Relaxed surfaces of SrPd2In (Pnma)

Miller indices refer to the conventional cell with roughly a = 7.8 Å, b = 7.3 Å, c = 6.2 Å. A slab's termination, or an adsorbate's site, needn't be the most stable one. Unless it was free, the lattice is the bulk crystal's, which may come from another functional.

A (102) slab (16 In, 32 Pd and 16 Sr atoms), relaxed in r2SCAN with the first 29 atoms held:
64
Lattice="7.0708 0 0 0 16.6931 0 0 0 29.3289" pbc="T T F"
Sr 1.768 10.986 12.297
In 1.768 5.55 12.385
Pd 0.396 7.958 12.689
Pd 3.14 7.958 12.689
Sr 1.768 14.919 12.834
Pd 3.931 0.718 13.184
Pd 6.675 0.718 13.184
Pd 0.396 3.455 13.426
Pd 3.14 3.455 13.426
Sr 5.303 5.947 13.776
Pd 3.931 12.908 13.921
Pd 6.675 12.908 13.921
In 5.303 15.317 14.225
Sr 5.303 9.88 14.313
In 5.303 2.55 14.776
In 1.768 8.579 14.944
Sr 1.768 1.248 15.408
In 1.768 12.505 15.496
Pd 0.396 14.914 15.799
Pd 3.14 14.914 15.799
Sr 1.768 5.182 15.944
Pd 3.931 7.674 16.294
Pd 6.675 7.674 16.294
Pd 0.396 10.411 16.537
Pd 3.14 10.411 16.537
Sr 5.303 12.902 16.887
Pd 3.931 3.171 17.032
Pd 6.675 3.171 17.032
In 5.303 5.579 17.335
Sr 5.303 12.04 8.108
Pd 3.992 14.889 8.177
Pd 6.614 14.889 8.177
In 5.303 0.519 8.252
In 1.768 11.077 8.865
In 1.768 15.107 9.4
Sr 1.768 7.722 9.795
Pd 0.293 0.531 10.043
Pd 3.242 0.531 10.043
Pd 0.322 12.954 10.164
Pd 3.213 12.954 10.164
Pd 3.886 10.178 10.278
Pd 6.72 10.178 10.278
In 5.303 8.014 10.908
Sr 5.303 15.275 10.947
Pd 3.957 5.729 10.994
Pd 6.649 5.729 10.994
Sr 5.303 2.838 11.094
In 5.303 12.056 11.701
In 1.768 1.744 11.872
Sr 5.303 0.14 17.236
In 5.303 9.493 17.83
In 1.768 15.63 17.979
Sr 1.768 8.157 18.443
In 1.768 3.07 18.799
Pd 0.417 5.362 18.752
Pd 3.118 5.362 18.752
Sr 1.768 12.326 18.887
Pd 0.312 0.906 19.286
Pd 3.223 0.906 19.286
Pd 3.909 14.708 19.282
Pd 6.697 14.708 19.282
Sr 5.303 3.311 19.896
In 5.303 16.532 20.711
Sr 1.768 15.895 21.283
